Relaxed structures: CsCO3

Films of CsCO3 with (11-20) faces were cut to different thicknesses. Each has the bulk's composition, and bare surfaces. Indices refer to the conventional cell of the ordered crystal (R-3c). The in-plane lattice was held at the bulk's, and all atoms relaxed.

CsCO3 (R-3c), relaxed in r2SCAN+D3(BJ):
{"group": "R-3c", "cell": {"a": 6.022, "c": 21.974}, "sites": [["C", "6a", 0, 0, 0.25], ["Cs", "6b", 0, 0, 0], ["O", "18e", 0, 0.2106, 0.25]]}

The (11-20) surface of CsCO3 (R-3c), 5.9 Å film, relaxed in r2SCAN:
20
Lattice="10.264 0.009 0 -3.2703 7.6634 0 0 0 18.5193" pbc="T T F"
O 2.566 0.002 7.16
O 7.649 1.105 7.246
O 4.477 6.572 7.246
Cs 3.633 3.573 7.663
Cs 8.493 4.104 7.663
C 7.698 0.007 7.871
C 2.566 0.002 8.421
O 7.698 0.007 9.147
O 3.188 0.91 9.065
O -1.327 6.757 9.065
O 6.063 3.838 9.372
O 0.309 2.926 9.455
O 1.553 4.742 9.455
C 0.931 3.834 10.098
C 6.063 3.838 10.648
Cs 10.128 0.272 10.857
Cs 1.997 7.405 10.857
O 6.112 2.74 11.273
O 6.014 4.937 11.273
O 0.931 3.834 11.359

The (11-20) surface of CsCO3 (R-3c), 5.9 Å film, relaxed in PBEsol:
20
Lattice="10.1887 0.0001 0 -3.2529 7.6088 0 0 0 18.5193" pbc="T T F"
O 2.547 0 6.958
O 7.741 1.097 7.169
O 4.289 6.512 7.169
C 7.642 0 7.799
Cs 3.579 3.651 7.776
Cs 8.451 3.958 7.776
C 2.547 0 8.22
O 3.187 0.901 8.869
O -1.345 6.708 8.869
O 7.642 0 9.081
O 6.015 3.804 9.438
O 0.281 2.904 9.65
O 1.56 4.705 9.65
C 0.921 3.804 10.299
Cs 10.077 0.153 10.744
C 6.015 3.804 10.72
Cs 1.953 7.456 10.744
O 5.916 2.708 11.351
O 6.114 4.901 11.351
O 0.921 3.804 11.562

The (11-20) surface of CsCO3 (R-3c), 5.9 Å film, relaxed in r2SCAN+D3(BJ):
20
Lattice="10.1054 0.1912 0 -3.0836 7.5121 0 0 0 18.5193" pbc="T T F"
O 7.431 1.234 7.231
O 4.644 6.565 7.231
O 2.526 0.048 7.261
Cs 3.726 3.475 7.59
Cs 8.349 4.324 7.59
C 7.579 0.143 7.855
C 2.526 0.048 8.523
O 7.579 0.143 9.13
O 3.195 0.922 9.165
O -1.226 6.685 9.165
O 0.315 2.929 9.354
O 6.037 3.899 9.389
O 1.654 4.679 9.354
C 0.985 3.804 9.996
C 6.037 3.899 10.664
Cs 9.891 0.568 10.93
Cs 2.184 7.231 10.93
O 6.186 2.809 11.288
O 0.985 3.804 11.259
O 5.889 4.99 11.288

The (11-20) surface of CsCO3 (R-3c), 8.9 Å film, relaxed in r2SCAN:
30
Lattice="10.264 0.009 0 -3.2703 7.6634 0 0 0 21.4914" pbc="T T F"
O 2.566 0.002 7.028
O 8.131 1.014 7.109
O 3.994 6.662 7.109
C 7.698 0.007 7.735
Cs -1.514 3.826 7.99
Cs 3.376 3.842 7.99
C 2.566 0.002 8.286
O 2.647 1.096 8.934
O -0.786 6.572 8.934
O 7.698 0.007 9.008
O 6.063 3.838 9.201
O 0.083 3.127 10.386
O 1.778 4.541 10.386
C 6.063 3.838 10.475
Cs 0 0 10.746
Cs 5.132 0.004 10.746
C 0.931 3.834 11.017
O 5.215 3.132 11.105
O 6.91 4.545 11.105
O 0.931 3.834 12.29
O 2.566 0.002 12.483
O 7.779 1.1 12.557
O 4.346 6.577 12.557
C 7.698 0.007 13.206
Cs 3.618 3.831 13.501
Cs 8.508 3.846 13.501
C 2.566 0.002 13.756
O 2.999 1.01 14.382
O -1.138 6.658 14.382
O 7.698 0.007 14.463

The (11-20) surface of CsCO3 (R-3c), 8.9 Å film, relaxed in PBEsol:
30
Lattice="10.1887 0.0001 0 -3.2529 7.6088 0 0 0 21.4914" pbc="T T F"
O 2.547 0 6.735
O 7.831 1.084 7.069
O 4.199 6.525 7.069
C 7.642 0 7.701
Cs 3.553 3.778 7.922
Cs 8.477 3.831 7.922
C 2.547 0 7.996
O 3.075 0.967 8.645
O -1.234 6.642 8.645
O 7.642 0 8.979
O 6.015 3.804 9.541
O 0.172 2.993 10.032
O 1.67 4.616 10.032
Cs 0 0 10.746
Cs 5.094 0 10.746
C 0.921 3.804 10.673
C 6.015 3.804 10.819
O 5.266 2.993 11.459
O 6.764 4.616 11.459
O 0.921 3.804 11.95
O 2.547 0 12.513
O 8.169 0.967 12.846
O 3.861 6.642 12.846
C 7.642 0 13.495
Cs -1.542 3.778 13.57
Cs 3.383 3.83 13.57
C 2.547 0 13.79
O 2.736 1.084 14.423
O -0.895 6.525 14.423
O 7.642 0 14.756

The (11-20) surface of CsCO3 (R-3c), 8.9 Å film, relaxed in r2SCAN+D3(BJ):
30
Lattice="10.1054 0.1912 0 -3.0836 7.5121 0 0 0 21.4914" pbc="T T F"
O 2.526 0.048 7.004
O 8.048 1.136 7.096
O 4.026 6.663 7.096
C 7.579 0.143 7.723
Cs -1.379 3.739 7.972
Cs 3.349 3.869 7.972
C 2.526 0.048 8.261
O 2.557 1.144 8.911
O -0.588 6.464 8.911
O 7.579 0.143 8.995
O 6.037 3.899 9.149
O 0.127 3.111 10.438
C 6.037 3.899 10.422
O 1.842 4.496 10.438
Cs 0 0 10.746
Cs 5.053 0.096 10.746
O 5.179 3.207 11.053
C 0.985 3.804 11.069
O 6.895 4.592 11.053
O 0.985 3.804 12.342
O 2.526 0.048 12.496
O 7.61 1.239 12.58
O 4.465 6.56 12.58
C 7.579 0.143 13.231
Cs 3.673 3.834 13.52
Cs 8.401 3.964 13.52
C 2.526 0.048 13.769
O 2.996 1.04 14.396
O -1.026 6.568 14.396
O 7.579 0.143 14.488

The (11-20) surface of CsCO3 (R-3c), 11.9 Å film, relaxed in r2SCAN:
40
Lattice="10.264 0.009 0 -3.2703 7.6634 0 0 0 24.4634" pbc="T T F"
O 2.566 0.002 6.953
O 7.898 1.083 7.132
O 4.228 6.594 7.132
C 7.698 0.007 7.765
Cs 3.549 3.73 7.781
Cs 8.577 3.947 7.781
C 2.566 0.002 8.212
O 2.998 1.011 8.858
O -1.136 6.657 8.858
O 7.698 0.007 9.035
O 6.063 3.838 9.349
O 0.165 3.044 9.922
O 1.696 4.624 9.922
C 0.931 3.834 10.559
C 6.063 3.838 10.621
Cs 0.011 0.092 10.88
Cs 1.851 7.576 10.88
O 5.367 2.988 11.256
O 6.759 4.689 11.256
O 0.931 3.834 11.828
O 2.566 0.002 12.636
O 8.394 0.857 13.208
O 3.732 6.819 13.208
Cs 3.486 3.744 13.584
Cs -1.624 3.924 13.584
C 7.698 0.007 13.843
C 2.566 0.002 13.905
O 3.332 0.792 14.541
O -1.47 6.875 14.541
O 7.698 0.007 15.114
O 6.063 3.838 15.428
O 0.499 2.826 15.606
O 1.363 4.842 15.606
C 0.931 3.834 16.252
Cs 10.212 0.115 16.682
C 6.063 3.838 16.699
Cs 1.914 7.562 16.682
O 5.863 2.762 17.331
O 6.263 4.915 17.331
O 0.931 3.834 17.511

The (11-20) surface of CsCO3 (R-3c), 11.9 Å film, relaxed in PBEsol:
40
Lattice="10.1887 0.0001 0 -3.2529 7.6088 0 0 0 24.4634" pbc="T T F"
O 2.547 0 6.732
O 7.89 1.07 7.159
O 4.14 6.539 7.159
C 7.642 0 7.794
Cs 3.516 3.749 7.877
Cs 8.514 3.86 7.877
C 2.547 0 7.994
O 3.134 0.932 8.641
O -1.293 6.677 8.641
O 7.642 0 9.07
O 6.015 3.804 9.411
O 0.216 2.955 9.953
O 1.625 4.653 9.953
C 0.921 3.804 10.596
C 6.015 3.804 10.689
Cs 0.026 0.027 10.831
Cs 1.815 7.582 10.831
O 5.268 2.992 11.326
O 6.762 4.617 11.326
O 0.921 3.804 11.869
O 2.547 0 12.594
O 8.389 0.813 13.138
O 3.641 6.796 13.138
Cs -1.601 3.831 13.632
Cs 3.442 3.777 13.632
C 7.642 0 13.775
C 2.547 0 13.867
O 3.252 0.849 14.51
O -1.41 6.76 14.51
O 7.642 0 15.052
O 6.015 3.804 15.394
O 0.333 2.872 15.823
O 1.508 4.737 15.823
C 0.921 3.804 16.469
Cs 10.14 0.055 16.586
Cs 1.89 7.554 16.586
C 6.015 3.804 16.67
O 5.766 2.734 17.304
O 6.264 4.875 17.304
O 0.921 3.804 17.731

The (11-20) surface of CsCO3 (R-3c), 11.9 Å film, relaxed in r2SCAN+D3(BJ):
40
Lattice="10.1054 0.1912 0 -3.0836 7.5121 0 0 0 24.4634" pbc="T T F"
O 2.526 0.048 7.038
O 7.656 1.237 7.12
O 4.418 6.562 7.12
Cs 3.613 3.69 7.705
Cs 8.461 4.109 7.705
C 7.579 0.143 7.753
C 2.526 0.048 8.297
O 2.913 1.073 8.945
O -0.944 6.535 8.945
O 7.579 0.143 9.022
O 6.037 3.899 9.354
O 0.158 3.078 9.886
O 1.812 4.529 9.886
C 0.985 3.804 10.52
C 6.037 3.899 10.625
Cs -0.009 0.159 10.917
Cs 1.978 7.449 10.917
O 5.436 2.98 11.26
O 6.639 4.819 11.26
O 0.985 3.804 11.79
O 2.526 0.048 12.674
O 8.18 1.063 13.203
O 3.894 6.736 13.203
Cs 3.519 3.693 13.547
Cs -1.55 3.915 13.547
C 7.579 0.143 13.838
C 2.526 0.048 13.944
O 3.353 0.773 14.577
O -1.384 6.834 14.577
O 7.579 0.143 15.109
O 6.037 3.899 15.441
O 0.598 2.779 15.519
O 1.371 4.829 15.519
C 0.985 3.804 16.166
C 6.037 3.899 16.711
Cs 10.003 0.353 16.758
Cs 2.071 7.446 16.758
O 5.96 2.806 17.343
O 6.114 4.993 17.343
O 0.985 3.804 17.426
